Relaxed point defects in Hg3CdS4 (I-42m)

Each is one defect in a periodic cell, named by the atoms that it adds and removes. Nearby atoms may have rearranged, and its site needn't be the most stable one. Unless it was free, the lattice is the bulk crystal's, which may come from another functional.

S in place of one Cd atom (Cd5Hg18S25, charge +3, atomic moments summing to 0.7 μB), loosely relaxed in r2SCAN:
48
Lattice="2.9574 -8.8723 -5.9155 2.9574 8.8723 -5.9155 8.8723 -2.9574 5.9155" pbc="T T T"
Hg 8.882 -0.006 -8.838
Hg 5.966 2.858 -8.778
S 7.408 -4.576 -7.422
S 10.45 -1.455 -7.426
S 7.444 1.445 -7.371
S 4.487 4.451 -7.425
S 4.556 -1.137 -6.823
Hg 9.223 -3.283 -6.327
Cd 5.946 -5.982 -5.874
Cd 5.912 5.897 -5.885
Hg 2.888 -3.034 -5.674
S 5.679 -0.055 -5.609
S 10.378 1.477 -4.551
S 13.4 -1.42 -4.525
S 4.443 1.275 -4.475
S 7.387 4.408 -4.457
S 4.463 7.435 -4.458
S 7.406 -7.405 -4.398
S 4.461 -4.523 -4.434
S 10.371 -4.46 -4.408
S 6.93 -1.137 -4.449
Hg 11.606 -2.57 -3.33
Hg 3.313 5.613 -3.302
Hg 6.044 2.835 -3.022
Hg 11.792 2.924 -2.986
Hg 8.803 -5.905 -2.929
Hg 5.73 -3.01 -2.9
Hg 8.946 0.35 -2.882
Hg 2.832 -0.148 -2.814
S 10.226 -1.489 -1.559
S 10.414 -7.273 -1.483
S 7.394 -4.344 -1.521
S 10.309 4.36 -1.482
S 4.417 -1.477 -1.393
S 1.502 1.489 -1.438
S 7.376 1.501 -1.342
Hg 11.695 0.102 -0.287
Cd 8.967 -8.822 -0.076
Hg 5.911 -5.864 -0.097
Hg 11.797 5.837 -0.105
Cd 8.836 -2.947 0.001
Hg 5.91 -0.054 0.088
Cd 8.947 2.934 0.102
S 10.279 -4.398 1.485
S 7.449 -1.475 1.501
S 10.374 1.364 1.503
Hg 5.976 -2.999 2.875
Hg 8.83 -0.034 3.074

S in place of one Cd atom (Cd5Hg18S25, charge +1, atomic moments summing to 0.7 μB), loosely relaxed in r2SCAN:
48
Lattice="2.9574 -8.8723 -5.9155 2.9574 8.8723 -5.9155 8.8723 -2.9574 5.9155" pbc="T T T"
Hg 8.99 -0.32 -9.061
Hg 5.705 -2.894 -8.804
S 7.282 -4.464 -7.452
S 10.435 -1.559 -7.401
S 4.424 -1.343 -7.366
S 4.435 4.408 -7.32
S 7.729 0.968 -6.914
Hg 9.003 -3.242 -6.168
Hg 2.988 -8.861 -5.909
Cd 5.89 -5.943 -5.924
Cd 11.775 -0.019 -5.92
S 6.662 -0.18 -5.689
S 4.388 1.39 -4.551
S 4.449 -4.352 -4.542
S 7.718 -1.471 -4.461
S 13.277 -1.475 -4.455
S 4.373 7.283 -4.476
S 7.312 -7.408 -4.419
S 10.319 -4.457 -4.396
S 10.462 1.507 -4.368
S 7.335 4.463 -4.403
Hg 2.648 -5.537 -3.309
Hg 5.714 2.892 -3.122
Hg 8.827 -5.962 -2.951
Hg 2.871 0.12 -3.035
Hg 11.815 -2.953 -2.935
Hg 5.793 -2.921 -2.922
Hg 8.983 0.244 -2.744
S 10.286 -7.417 -1.457
S 7.326 -4.423 -1.518
S 10.293 -1.494 -1.476
S 4.37 -1.404 -1.515
S 1.422 1.52 -1.469
S 7.294 1.587 -1.484
S 10.335 4.408 -1.403
Hg 11.769 -5.779 -0.178
Cd 2.998 -2.952 -0.047
Cd 8.82 -2.967 -0.028
Hg 5.894 0.02 -0.021
Cd 8.811 2.958 0.03
Hg 11.762 -0.07 0.082
Hg 6.032 -5.778 0.226
S 10.301 -4.415 1.45
S 7.375 -1.473 1.435
S 10.292 1.493 1.454
Hg 6.031 -3.019 2.933
Hg 8.824 0.03 2.932
Hg 8.957 -5.826 3.06

Hg in place of one S atom (Cd6Hg19S23, charge -2), loosely relaxed in r2SCAN:
48
Lattice="2.9574 -8.8723 -5.9155 2.9574 8.8723 -5.9155 8.8723 -2.9574 5.9155" pbc="T T T"
Hg 5.969 -2.651 -8.794
S 7.453 -4.271 -7.45
S 10.375 -1.253 -7.469
S 4.613 4.218 -7.525
S 4.302 -1.408 -7.307
Hg 7.547 -0.141 -7.295
Hg 7.847 2.496 -6.09
Cd 5.955 -5.682 -6.004
Hg 8.942 -2.74 -5.963
Hg 3.001 3.107 -5.959
Cd 5.888 5.782 -6.009
Hg 14.415 -2.891 -5.945
Cd 11.804 0.075 -5.85
Cd 5.616 -0.302 -5.363
S 4.325 7.339 -4.779
S 7.651 -7.15 -4.713
S 4.479 -4.262 -4.519
S 10.408 -4.314 -4.453
S 10.273 1.612 -4.537
S 13.373 -1.286 -4.359
S 7.411 4.559 -4.414
S 4.343 1.536 -4.283
S 7.423 -1.621 -4.14
Hg 5.748 -8.47 -3.847
Hg 11.862 -2.735 -2.965
Hg 9.028 0.064 -3.042
Hg 11.929 2.692 -2.957
Hg 5.988 3.047 -2.973
Hg 3.956 -6.373 -2.918
Hg 8.904 -5.665 -2.896
Hg 8.83 6.01 -2.885
Hg 2.854 0.041 -2.763
Hg 5.977 -3.259 -2.734
S 10.337 4.375 -1.583
S 10.319 -7.405 -1.529
S 4.437 -1.516 -1.464
S 7.469 1.537 -1.509
S 10.314 -1.452 -1.364
S 1.437 1.585 -1.349
S 7.364 -4.641 -1.21
Hg 6.049 -0.08 -0.139
Hg 11.613 -5.912 0.013
Cd 8.826 -2.996 0.031
Cd 8.868 3.015 0.007
S 7.455 -1.432 1.505
S 10.425 1.629 1.49
S 10.308 -4.388 1.584
Hg 9.001 0.076 2.901

Hg in place of one S atom (Cd6Hg19S23, charge -4), loosely relaxed in r2SCAN:
48
Lattice="2.9574 -8.8723 -5.9155 2.9574 8.8723 -5.9155 8.8723 -2.9574 5.9155" pbc="T T T"
Hg 5.928 -2.789 -8.994
Hg 7.936 -0.494 -7.795
Hg 5.513 2.027 -7.804
S 7.468 -4.287 -7.473
S 4.36 -1.523 -7.372
S 10.534 -1.434 -7.449
S 4.483 4.613 -7.355
Cd 5.998 -5.755 -6.052
Hg 8.199 2.245 -6.033
Hg 14.702 -2.91 -5.926
Hg 9.025 -2.817 -5.911
Cd 5.967 0.023 -5.891
Hg 3.096 3.071 -5.886
S 7.479 -7.296 -4.633
S 4.458 7.505 -4.564
S 4.444 -4.428 -4.511
S 13.328 -1.341 -4.535
S 10.409 1.568 -4.483
S 7.472 4.497 -4.526
S 10.425 -4.407 -4.448
S 7.42 -1.504 -4.317
S 4.459 1.483 -4.326
Hg 5.228 -6.746 -3.018
Hg 8.749 -5.796 -3.024
Hg 11.988 -2.879 -3.034
Hg 9.034 0.029 -3.03
Hg 6.014 3.089 -3.012
Hg 5.977 -3.144 -2.946
Hg 2.978 -0.012 -2.876
S 10.293 -7.345 -1.556
S 7.501 1.54 -1.551
S 4.514 -1.496 -1.486
S 10.455 -1.427 -1.451
S 1.509 1.566 -1.478
S 10.361 4.46 -1.537
S 7.433 -4.463 -1.339
Cd 8.948 -2.932 -0.086
Hg 5.993 0.05 -0.063
Cd 8.869 -8.803 -0.016
Hg 11.774 -5.973 0.022
Cd 8.909 3.017 -0.049
Cd 2.995 -2.875 0.053
S 7.5 -1.454 1.403
S 10.367 -4.355 1.475
S 10.338 1.536 1.46
Hg 8.919 -5.945 2.924
Hg 5.927 -2.934 2.854
Hg 8.862 0.043 2.965

Hg in place of one S atom (Cd6Hg19S23, charge -1, atomic moments summing to 0.6 μB), relaxed in r2SCAN:
48
Lattice="2.9574 -8.8723 -5.9155 2.9574 8.8723 -5.9155 8.8723 -2.9574 5.9155" pbc="T T T"
Hg 5.944 -2.827 -8.765
S 4.398 4.392 -7.488
S 7.404 -4.399 -7.388
S 4.242 -1.487 -7.396
S 10.489 -1.405 -7.403
Hg 7.405 0.188 -7.375
Hg 8.413 2.868 -6.336
Hg 8.835 -2.786 -6.012
Cd 5.822 5.829 -5.993
Cd 5.912 -5.85 -5.918
Hg 14.607 -2.776 -5.864
Cd 11.862 0.051 -5.784
Cd 5.438 -0.371 -5.483
S 10.186 1.614 -4.656
S 4.387 7.381 -4.579
S 7.546 -7.264 -4.544
S 4.432 -4.409 -4.47
S 10.368 -4.292 -4.484
S 7.379 4.517 -4.463
S 7.389 -1.47 -4.311
S 4.333 1.53 -4.349
S 13.48 -1.208 -4.246
Hg 6.345 -9.166 -3.537
Hg 11.88 -2.756 -3.073
Hg 11.746 2.865 -3.051
Hg 8.974 0.137 -3
Hg 5.967 3.017 -3
Hg 8.931 5.83 -2.965
Hg 8.981 -5.757 -2.924
Hg 5.966 -3.087 -2.923
Hg 2.872 -0.037 -2.83
Hg 3.579 -5.913 -2.419
S 10.296 -7.445 -1.512
S 4.427 -1.532 -1.458
S 10.317 -1.438 -1.474
S 7.446 1.564 -1.478
S 7.451 -4.443 -1.395
S 1.46 1.543 -1.427
S 10.401 4.432 -1.443
Hg 6.017 -0.046 -0.133
Hg 11.69 -6.013 0.037
Cd 8.889 -2.926 0.01
Hg 11.779 0.082 -0.023
Cd 8.867 3.039 0.036
S 10.315 -4.411 1.501
S 7.42 -1.463 1.482
S 10.368 1.598 1.501
Hg 8.927 0.043 2.902

Hg in place of one S atom (Cd6Hg19S23, charge -3, atomic moments summing to 0.7 μB), relaxed in r2SCAN:
48
Lattice="2.9574 -8.8723 -5.9155 2.9574 8.8723 -5.9155 8.8723 -2.9574 5.9155" pbc="T T T"
Hg 5.845 -2.908 -8.961
Hg 5.909 2.221 -8.346
Hg 7.693 -0.351 -8.172
S 10.322 -1.289 -7.508
S 7.343 -4.348 -7.393
S 4.36 -1.467 -7.386
S 4.579 4.409 -7.433
Hg 8.932 -2.776 -5.992
Cd 5.97 0.124 -6.01
Cd 5.948 -5.844 -5.861
Hg 3.036 3.093 -5.924
Hg 3.038 -3.022 -5.847
Hg 7.961 2.067 -5.48
S 4.39 7.302 -4.664
S 10.431 -4.375 -4.597
S 13.266 -1.433 -4.578
S 7.447 -7.346 -4.468
S 4.366 -4.525 -4.371
S 7.354 -1.489 -4.424
S 4.415 1.492 -4.434
S 10.476 1.525 -4.424
S 7.428 4.551 -4.401
Hg 8.95 -5.776 -3.063
Hg 8.958 -0.015 -3.054
Hg 5.999 -3.132 -3.001
Hg 11.871 -2.915 -3.038
Hg 5.872 3.097 -2.992
Hg 3.018 -0.002 -2.887
Hg 5.84 -6.511 -2.269
S 7.426 1.521 -1.589
S 10.378 4.461 -1.599
S 10.355 -7.332 -1.512
S 4.543 -1.493 -1.501
S 10.438 -1.417 -1.481
S 1.533 1.548 -1.461
S 7.6 -4.334 -1.432
Cd 8.909 2.994 -0.154
Cd 8.841 -8.8 -0.071
Cd 3.06 -2.969 -0.055
Cd 8.998 -2.876 0.015
Hg 5.936 0.11 -0.03
S 7.458 -1.439 1.43
S 10.274 1.505 1.415
S 10.42 -4.377 1.489
Hg 9.002 -5.947 2.938
Hg 5.881 -2.82 2.951
Hg 8.849 0.004 2.994
Hg 8.837 -2.935 5.868

Cd in place of one S atom (Cd7Hg18S23, charge +4), relaxed in r2SCAN:
48
Lattice="2.9574 -8.8723 -5.9155 2.9574 8.8723 -5.9155 8.8723 -2.9574 5.9155" pbc="T T T"
Hg 5.918 -3.086 -8.911
S 4.44 -1.504 -7.486
S 7.352 -4.528 -7.441
S 4.467 4.294 -7.363
S 10.197 -1.474 -7.312
Cd 5.781 -5.946 -6.142
Hg 8.706 -3.089 -5.952
Hg 14.694 -2.969 -5.887
Cd 11.685 -0.016 -5.937
Cd 5.832 5.821 -5.929
Cd 5.533 -0.401 -5.569
S 7.373 -7.354 -4.451
S 10.363 -4.369 -4.489
S 13.171 -1.503 -4.485
S 4.372 1.47 -4.468
S 4.341 7.325 -4.494
S 4.544 -4.391 -4.412
S 7.438 -1.475 -4.416
S 10.373 1.479 -4.392
S 7.26 4.506 -4.308
Hg 2.603 -5.584 -3.464
Hg 6.205 -9.305 -3.382
Hg 9.451 -6.17 -3.14
Cd 6.207 -5.667 -3.043
Hg 2.938 0.029 -2.953
Hg 5.887 2.816 -2.972
Hg 11.762 -2.889 -2.879
Hg 8.865 0.099 -2.924
Hg 11.851 2.885 -2.781
Hg 8.789 5.891 -2.722
Hg 6.066 -2.531 -2.633
S 10.211 -1.525 -1.46
S 1.388 1.376 -1.476
S 10.332 4.389 -1.45
S 10.399 -7.571 -1.389
S 7.379 1.507 -1.423
S 7.46 -4.408 -1.346
S 4.311 -1.421 -1.321
Hg 11.575 -5.667 -0.237
Hg 6.177 -0.203 -0.102
Hg 11.708 -0.064 -0.065
Cd 8.871 2.972 0.016
Cd 8.961 -2.881 0.242
Hg 6.188 -5.485 0.559
S 10.315 1.464 1.434
S 10.338 -4.51 1.574
S 7.32 -1.555 1.623
Hg 8.975 -0.065 2.882

Cd in place of one S atom (Cd7Hg18S23, charge -2), loosely relaxed in r2SCAN:
48
Lattice="2.9574 -8.8723 -5.9155 2.9574 8.8723 -5.9155 8.8723 -2.9574 5.9155" pbc="T T T"
Hg 5.884 -2.911 -9.03
Hg 7.603 -0.392 -8.065
S 7.416 -4.312 -7.447
S 4.435 -1.416 -7.414
S 10.417 -1.209 -7.429
S 4.512 4.326 -7.418
Cd 5.958 -5.791 -5.99
Hg 8.953 -2.739 -6.042
Hg 14.702 -2.932 -5.932
Hg 2.998 2.89 -5.926
Cd 5.941 5.834 -5.926
Cd 6.004 -0.093 -5.782
Hg 7.828 2.099 -5.681
S 4.418 7.353 -4.665
S 4.463 -4.271 -4.609
S 10.531 -4.279 -4.584
S 7.466 -7.201 -4.477
S 10.363 1.558 -4.455
S 13.439 -1.323 -4.405
S 4.474 1.441 -4.401
S 7.468 4.53 -4.42
S 7.477 -1.563 -4.278
Hg 9.104 -5.652 -3.087
Hg 11.946 -2.795 -2.99
Hg 8.986 0.068 -2.954
Hg 11.894 2.867 -2.958
Hg 5.967 3.077 -2.973
Hg 5.963 -3.103 -2.904
Hg 2.944 0.002 -2.923
Hg 8.766 6.032 -2.877
Hg 3.338 -6 -2.738
Cd 5.898 -6.723 -2.524
S 10.366 4.454 -1.563
S 10.312 -7.371 -1.542
S 4.44 -1.517 -1.484
S 1.506 1.54 -1.462
S 7.375 1.491 -1.467
S 7.382 -4.645 -1.441
S 10.311 -1.552 -1.425
Hg 11.759 -5.841 -0.116
Cd 8.927 2.97 -0.099
Cd 8.786 -3.057 -0.008
Hg 5.887 -0.041 0.007
Cd 8.916 -8.801 0.094
S 10.325 1.457 1.406
S 10.332 -4.41 1.488
S 7.413 -1.494 1.453
Hg 8.864 -0.007 2.951

Cd in place of one S atom (Cd7Hg18S23, charge -1, atomic moments summing to 0.7 μB), relaxed in r2SCAN:
48
Lattice="2.9574 -8.8723 -5.9155 2.9574 8.8723 -5.9155 8.8723 -2.9574 5.9155" pbc="T T T"
Hg 5.911 -2.997 -9.02
Hg 8.059 -0.126 -8.272
S 4.55 -1.367 -7.477
S 7.4 -4.376 -7.416
S 10.381 -1.345 -7.425
S 4.513 4.359 -7.379
Hg 8.983 -2.913 -5.995
Cd 5.954 -5.843 -5.939
Hg 14.748 -2.969 -5.915
Cd 6.043 -0.073 -5.899
Hg 3.007 2.879 -5.919
Cd 5.948 5.862 -5.89
Hg 7.817 2.011 -5.56
S 4.483 -4.265 -4.569
S 10.544 -4.37 -4.542
S 13.34 -1.378 -4.471
S 10.364 1.56 -4.464
S 4.443 7.378 -4.52
S 7.335 -7.298 -4.365
S 7.492 -1.544 -4.392
S 4.472 1.398 -4.431
S 7.431 4.466 -4.426
Hg 9.067 -5.823 -3.145
Hg 11.865 -2.813 -2.966
Hg 2.903 0.03 -2.963
Hg 8.969 0.049 -2.976
Hg 11.908 2.86 -2.959
Hg 5.912 3.009 -2.961
Hg 3.144 -6.019 -2.932
Hg 5.932 -2.889 -2.901
Hg 8.813 5.943 -2.933
Cd 5.777 -6.29 -2.38
S 10.359 -7.339 -1.5
S 7.417 -4.526 -1.532
S 7.378 1.468 -1.47
S 10.394 4.435 -1.538
S 4.395 -1.459 -1.442
S 10.295 -1.541 -1.419
S 1.495 1.52 -1.434
Hg 11.86 -5.774 -0.126
Cd 8.947 2.928 -0.106
Cd 8.862 -8.783 0.017
Cd 8.786 -3.024 0.039
Hg 5.854 0.035 0.056
S 10.327 1.423 1.423
S 10.339 -4.43 1.465
S 7.386 -1.475 1.472
Hg 8.853 -0.018 2.99

Hg in place of one S atom (Cd12Hg37S47, charge +2), relaxed in r2SCAN:
96
Lattice="-8.8723 -8.8723 -5.9155 8.8723 -8.8723 -5.9155 5.9149 -5.9149 11.8309" pbc="T T T"
Hg -0.332 -14.438 -9.189
Hg 1.482 -16.298 -7.392
S -1.518 -13.274 -7.351
S 4.455 -13.282 -7.421
Cd -0.002 -11.814 -5.923
Cd 5.931 -11.795 -5.948
Hg 2.975 -8.868 -5.873
Hg 3.284 -14.44 -5.555
S 7.369 -13.284 -4.462
S 1.467 -7.364 -4.454
S 1.51 -19.216 -4.42
S 4.452 -16.307 -4.405
S -1.48 -16.221 -4.422
S -4.441 -13.267 -4.445
S 1.432 -13.267 -4.397
S -1.486 -10.358 -4.447
S 4.453 -10.373 -4.438
S 7.389 -7.442 -4.433
S -4.415 -7.342 -4.444
Hg -5.569 -9.22 -3.302
Hg 0.009 -8.874 -3.005
Hg 2.942 -5.872 -2.992
Hg 2.936 -17.74 -2.873
Hg 0.035 -14.833 -2.876
Hg 5.989 -14.79 -2.926
Hg -2.892 -11.881 -2.943
Hg 8.86 -11.899 -2.918
Hg 2.941 -11.748 -2.888
Hg 5.845 -8.86 -2.911
Hg -2.863 -5.929 -2.922
S 7.437 -16.271 -1.472
S 4.419 -13.334 -1.509
S 7.373 -10.366 -1.497
S -1.452 -7.41 -1.453
S 4.382 -7.391 -1.469
S 1.471 -4.427 -1.476
S 4.424 -19.246 -1.443
S 1.503 -16.26 -1.405
S -1.459 -13.328 -1.444
S -4.41 -10.381 -1.444
S 1.456 -10.315 -1.441
Hg 5.893 -17.695 -0.043
Cd -2.951 -14.77 0.02
Cd 2.998 -14.766 0.022
Cd 8.885 -14.809 0.018
Hg 5.86 -11.879 -0.013
Hg 11.784 -11.873 -0.009
Hg -0.001 -11.828 0.046
Cd 2.949 -8.877 0.029
Cd -2.96 -8.844 -0.025
Hg 0.02 -5.899 0.036
Hg 5.852 -5.942 -0.003
Cd 2.907 -2.971 0.005
Cd 8.59 -9.144 0.273
S 7.422 -13.292 1.449
S 1.531 -19.232 1.484
S 7.435 -19.194 1.465
S 4.428 -16.263 1.495
S 10.347 -16.265 1.488
S -1.484 -16.249 1.478
S -4.424 -13.291 1.464
S 1.515 -13.302 1.474
S -1.506 -10.32 1.456
S 4.457 -10.324 1.466
S 1.492 -7.396 1.491
S 1.423 -1.494 1.474
Hg 0.029 -14.787 2.925
Hg 11.849 -14.771 2.933
Hg 5.908 -14.735 2.911
Hg -2.976 -11.781 2.939
Hg 2.966 -11.79 2.948
Hg 0.024 -8.914 2.937
Hg 3 -5.918 2.932
Hg 2.876 -17.654 2.996
Hg 8.823 -17.649 3.011
Hg 8.884 -11.857 2.995
Hg 5.89 -8.847 3.007
S -1.452 -13.265 4.402
S 4.465 -13.259 4.429
S 10.37 -13.321 4.449
S 7.406 -10.339 4.434
S 1.474 -4.477 4.438
S 1.43 -16.234 4.503
S 7.352 -16.223 4.469
S 1.467 -10.367 4.454
S 4.441 -7.365 4.472
Hg -2.909 -14.737 5.83
Hg 3.022 -14.75 5.871
Cd 11.833 -11.872 5.918
Cd -0.013 -11.839 5.912
Cd 5.924 -11.786 5.91
Hg 2.937 -8.869 5.906
Hg 8.863 -8.898 5.968
S 4.44 -10.343 7.381
Hg 5.909 -8.864 8.868
S 4.443 -7.375 10.355

One interstitial Cd atom (Cd13Hg36S48, charge +2), relaxed in r2SCAN:
97
Lattice="-8.8723 -8.8723 -5.9155 8.8723 -8.8723 -5.9155 5.9149 -5.9149 11.8309" pbc="T T T"
Hg -0.058 -14.778 -8.89
S 1.417 -16.322 -7.438
S -1.493 -13.298 -7.399
S 4.436 -13.271 -7.388
Hg 2.68 -14.769 -5.942
Cd 5.903 -14.783 -5.926
Cd -5.902 -11.822 -5.924
Cd -0.043 -11.827 -5.946
Cd 5.928 -11.636 -5.901
S 4.426 -16.295 -4.465
S -1.51 -10.358 -4.461
S -4.497 -7.432 -4.488
S 7.367 -7.39 -4.456
S 1.467 -7.347 -4.46
S 7.369 -13.298 -4.437
S 1.418 -13.249 -4.41
S 4.401 -10.31 -4.421
Hg -2.995 -5.885 -3.231
Hg 0.132 -9.004 -3.119
Hg -0.056 -14.786 -2.951
Hg -2.963 -11.861 -2.975
Hg 2.947 -11.806 -2.953
Hg -5.93 -8.904 -2.972
Hg 5.896 -8.83 -2.95
Hg 2.992 -5.915 -2.975
Hg 2.78 -17.889 -2.798
Hg 8.973 -11.693 -2.812
Hg 5.857 -14.849 -2.705
S 4.438 -19.24 -1.471
S 1.464 -16.22 -1.466
S -1.496 -13.299 -1.469
S -4.464 -10.384 -1.508
S 7.348 -10.337 -1.462
S -1.496 -7.407 -1.484
S 4.413 -7.39 -1.462
S 1.512 -4.39 -1.522
S 7.435 -16.307 -1.427
S 4.374 -13.283 -1.439
S 1.474 -10.33 -1.446
Hg 5.917 -23.627 -0.001
Hg 5.879 -17.757 0.035
Cd -2.953 -14.773 -0.003
Cd 2.934 -14.788 0.034
Cd 8.871 -14.771 0.012
Hg 0.005 -11.855 0.003
Hg 5.894 -11.828 0.045
Hg 11.826 -11.844 0.013
Cd -2.947 -9.057 -0.019
Cd 2.976 -8.875 0.001
Cd 8.826 -8.866 0.014
Hg 0.245 -5.919 -0.002
Hg 5.908 -5.909 -0.006
S 1.484 -19.227 1.445
S 10.32 -10.345 1.44
S 1.466 -1.5 1.44
S 7.397 -19.262 1.476
S 4.414 -16.26 1.475
S -1.485 -16.238 1.455
S 10.382 -16.24 1.456
S -4.426 -13.308 1.458
S 1.482 -13.312 1.483
S 7.392 -13.328 1.468
S -1.464 -10.376 1.501
S 4.418 -10.336 1.483
S 1.52 -7.436 1.52
S 7.384 -7.391 1.466
S 4.42 -4.424 1.45
Hg 8.733 -17.574 2.789
Hg 2.933 -17.751 2.947
Hg 5.884 -14.776 2.946
Hg -0.007 -14.784 2.953
Hg 11.836 -14.738 2.957
Hg -2.962 -11.854 2.96
Hg 2.951 -11.828 2.954
Hg 8.843 -11.837 2.954
Hg 0.012 -8.903 2.966
Hg 5.911 -8.867 2.955
Hg 2.999 -5.895 2.964
S 1.456 -16.278 4.426
S -1.472 -13.3 4.439
S 4.439 -13.294 4.437
S 10.348 -13.284 4.429
S 7.387 -10.349 4.427
S 4.463 -7.367 4.439
S 1.466 -4.466 4.439
S 7.365 -16.266 4.457
S 1.479 -10.363 4.456
Hg 2.951 -14.795 5.855
Hg 8.867 -14.762 5.885
Cd -0.015 -11.823 5.883
Cd 5.917 -11.823 5.871
Cd 11.816 -11.839 5.913
Hg 2.971 -8.852 5.862
Hg 8.845 -8.877 5.924
S 4.487 -10.314 7.346
Hg 5.927 -8.832 8.856
S 4.451 -7.356 10.326
